Relaxed surfaces of ZrNb3C (Pnma)

Miller indices refer to the conventional cell with roughly a = 8.3 Å, b = 3.3 Å, c = 11.3 Å. A slab's termination, or an adsorbate's site, needn't be the most stable one. Unless it was free, the lattice is the bulk crystal's, which may come from another functional.

A (001) slab with Zr2 beyond the crystal's formula (4 C, 12 Nb and 6 Zr atoms), relaxed in LDA:
22
Lattice="3.2755 0 0 0 8.3673 0 0 0 26.767" pbc="T T F"
Zr 0.819 5.643 7.797
Zr 2.457 2.538 8.262
Nb 2.457 8.061 8.491
C 0.819 1.113 9.412
Nb 2.457 5.419 10.172
Nb 0.819 3.267 10.4
Nb 0.819 7.442 10.645
Nb 2.457 1.166 11.022
C 0.819 5.323 11.879
Nb 2.457 3.732 12.483
Zr 2.457 6.885 13.017
Zr 0.819 1.482 13.75
Nb 0.819 4.636 14.284
C 2.457 3.044 14.888
Nb 0.819 7.201 15.745
Nb 2.457 0.926 16.122
Nb 2.457 5.1 16.367
Nb 0.819 2.948 16.595
C 2.457 7.254 17.355
Nb 0.819 0.306 18.276
Zr 0.819 5.829 18.505
Zr 2.457 2.724 18.97

A (001) slab with Zr2 beyond the crystal's formula (8 C, 24 Nb and 10 Zr atoms), relaxed in LDA:
42
Lattice="3.2755 0 0 0 16.7346 0 0 0 26.767" pbc="T T F"
Zr 2.457 15.332 7.814
Zr 0.819 1.757 8.249
Zr 0.819 10.184 8.325
Nb 0.819 12.902 8.482
Nb 0.819 4.462 8.644
C 2.457 3.06 9.464
C 2.457 11.499 9.45
Nb 0.819 7.113 10.078
Nb 0.819 15.528 10.18
Nb 2.457 0.927 10.402
Nb 2.457 9.304 10.371
Nb 2.457 13.511 10.646
Nb 2.457 5.118 10.7
Nb 0.819 3.014 11.065
Nb 0.819 11.409 11.055
C 2.457 7.235 11.842
C 2.457 15.617 11.878
Nb 0.819 8.784 12.448
Nb 0.819 0.458 12.495
Zr 0.819 5.717 12.993
Zr 0.819 14.04 12.992
Zr 2.457 2.695 13.775
Zr 2.457 11.017 13.774
Nb 2.457 7.951 14.319
Nb 2.457 16.276 14.272
C 0.819 1.117 14.889
C 0.819 9.5 14.925
Nb 2.457 5.326 15.712
Nb 2.457 13.721 15.702
Nb 0.819 3.224 16.121
Nb 0.819 11.616 16.067
Nb 0.819 7.43 16.396
Nb 0.819 15.808 16.365
Nb 2.457 1.207 16.587
Nb 2.457 9.621 16.689
C 0.819 5.235 17.317
C 0.819 13.675 17.303
Nb 2.457 12.273 18.123
Nb 2.457 3.833 18.285
Zr 2.457 6.551 18.442
Zr 2.457 14.977 18.518
Zr 0.819 1.403 18.953

A (001) slab with Nb2Zr4 beyond the crystal's formula (8 C, 26 Nb and 12 Zr atoms), relaxed in LDA:
46
Lattice="3.2755 0 0 0 16.7346 0 0 0 28.1188" pbc="T T F"
Nb 2.457 11.719 7.61
Zr 2.457 15.488 8.426
Zr 2.457 6.791 8.47
Zr 0.819 1.612 8.899
Zr 0.819 9.816 8.884
Nb 0.819 4.445 9.191
Nb 0.819 12.915 9.187
C 2.457 11.37 9.867
C 2.457 3.037 10.091
Nb 0.819 7.069 10.869
Nb 0.819 15.489 10.86
Nb 2.457 0.892 11.074
Nb 2.457 9.228 11.086
Nb 2.457 5.06 11.371
Nb 2.457 13.427 11.37
Nb 0.819 11.328 11.576
Nb 0.819 2.979 11.705
C 2.457 7.177 12.586
C 2.457 15.582 12.556
Nb 0.819 8.788 13.149
Nb 0.819 0.437 13.162
Zr 0.819 14.03 13.71
Zr 0.819 5.649 13.764
Zr 2.457 2.705 14.409
Zr 2.457 11.085 14.355
Nb 2.457 7.946 14.969
Nb 2.457 16.298 14.956
C 0.819 9.558 15.533
C 0.819 1.152 15.563
Nb 2.457 13.756 16.414
Nb 2.457 5.406 16.542
Nb 0.819 3.308 16.749
Nb 0.819 11.675 16.748
Nb 0.819 7.507 17.033
Nb 0.819 15.843 17.045
Nb 2.457 1.245 17.259
Nb 2.457 9.666 17.25
C 0.819 13.697 18.028
C 0.819 5.364 18.251
Nb 2.457 3.82 18.932
Nb 2.457 12.29 18.928
Zr 2.457 6.918 19.235
Zr 2.457 15.123 19.219
Zr 0.819 9.943 19.649
Zr 0.819 1.247 19.693
Nb 0.819 5.016 20.509

A (001) slab with CNbZr beyond the crystal's formula (6 C, 16 Nb and 6 Zr atoms), relaxed in LDA:
28
Lattice="3.2755 0 0 0 8.3673 0 0 0 31.3803" pbc="T T F"
Zr 0.819 3.599 8.051
C 2.457 2.839 9.262
Nb 0.819 6.828 9.593
Nb 2.457 0.63 9.694
Nb 2.457 4.895 10.183
Nb 0.819 2.743 10.695
C 2.457 7.046 11.272
Nb 0.819 0.216 11.865
Zr 0.819 5.509 12.52
Zr 2.457 2.481 13.28
Nb 2.457 7.773 13.746
C 0.819 0.954 14.408
Nb 2.457 5.269 15.29
Nb 0.819 3.143 15.5
Nb 0.819 7.327 15.88
Nb 2.457 1.085 16.09
C 0.819 5.138 16.972
Nb 2.457 3.589 17.634
Zr 2.457 6.664 18.101
Zr 0.819 1.326 18.86
Nb 0.819 4.399 19.516
C 2.457 2.863 20.108
Nb 0.819 6.927 20.685
Nb 2.457 0.712 21.197
Nb 2.457 4.814 21.686
Nb 0.819 2.645 21.787
C 2.457 7.022 22.118
Zr 0.819 7.783 23.33

A (001) slab (4 C, 12 Nb and 4 Zr atoms), relaxed in LDA:
20
Lattice="3.2755 0 0 0 8.3673 0 0 0 25.7508" pbc="T T F"
Zr 0.819 1.913 7.788
Nb 0.819 4.525 8.173
C 2.457 3.096 9.002
Nb 0.819 7.089 9.571
Nb 2.457 0.904 9.838
Nb 2.457 5.112 10.235
Nb 0.819 2.985 10.59
C 2.457 7.244 11.324
Nb 0.819 0.407 11.939
Zr 0.819 5.726 12.473
Zr 2.457 2.641 13.278
Nb 2.457 7.96 13.811
C 0.819 1.123 14.427
Nb 2.457 5.382 15.16
Nb 0.819 3.255 15.516
Nb 0.819 7.463 15.912
Nb 2.457 1.279 16.18
C 0.819 5.272 16.749
Nb 2.457 3.842 17.578
Zr 2.457 6.454 17.963

A (001) slab with CNbZr beyond the crystal's formula (12 C, 34 Nb and 12 Zr atoms), relaxed in LDA:
58
Lattice="6.5509 0 0 0 8.3673 0 0 0 31.3803" pbc="T T F"
Zr 2.457 2.319 7.8
Zr 5.732 0.749 7.945
Nb 2.457 8.14 8.197
C 0.955 1.224 9.151
C 3.958 1.224 9.151
Nb 2.457 5.571 9.619
Nb 5.732 5.609 9.576
Nb 0.778 3.407 9.773
Nb 4.135 3.407 9.773
Nb 0.798 7.558 10.194
Nb 4.115 7.558 10.194
Nb 5.732 1.323 10.598
Nb 2.457 1.314 10.697
C 0.806 5.448 11.314
C 4.107 5.448 11.314
Nb 2.457 3.894 11.907
Nb 5.732 3.896 11.895
Zr 2.457 6.97 12.54
Zr 5.732 6.957 12.509
Zr 0.816 1.631 13.248
Zr 4.097 1.631 13.248
Nb 0.822 4.711 13.763
Nb 4.091 4.711 13.763
C 2.457 3.149 14.393
C 5.732 3.153 14.39
Nb 0.817 7.202 15.301
Nb 4.096 7.202 15.301
Nb 2.457 0.959 15.479
Nb 5.732 0.958 15.481
Nb 2.457 5.143 15.901
Nb 5.732 5.142 15.899
Nb 0.817 3.018 16.079
Nb 4.096 3.018 16.079
C 2.457 7.332 16.988
C 5.732 7.336 16.99
Nb 0.822 0.527 17.617
Nb 4.091 0.527 17.617
Zr 0.816 5.815 18.132
Zr 4.097 5.815 18.132
Zr 2.457 2.786 18.84
Zr 5.732 2.774 18.872
Nb 2.457 8.078 19.473
Nb 5.732 8.08 19.486
C 0.806 1.264 20.067
C 4.107 1.264 20.067
Nb 2.457 5.498 20.683
Nb 5.732 5.506 20.782
Nb 0.798 3.374 21.186
Nb 4.115 3.374 21.186
Nb 0.778 7.591 21.607
Nb 4.135 7.591 21.607
Nb 2.457 1.387 21.761
Nb 5.732 1.425 21.804
C 0.955 5.408 22.23
C 3.958 5.408 22.23
Nb 2.457 3.956 23.183
Zr 5.732 4.933 23.435
Zr 2.457 6.502 23.58
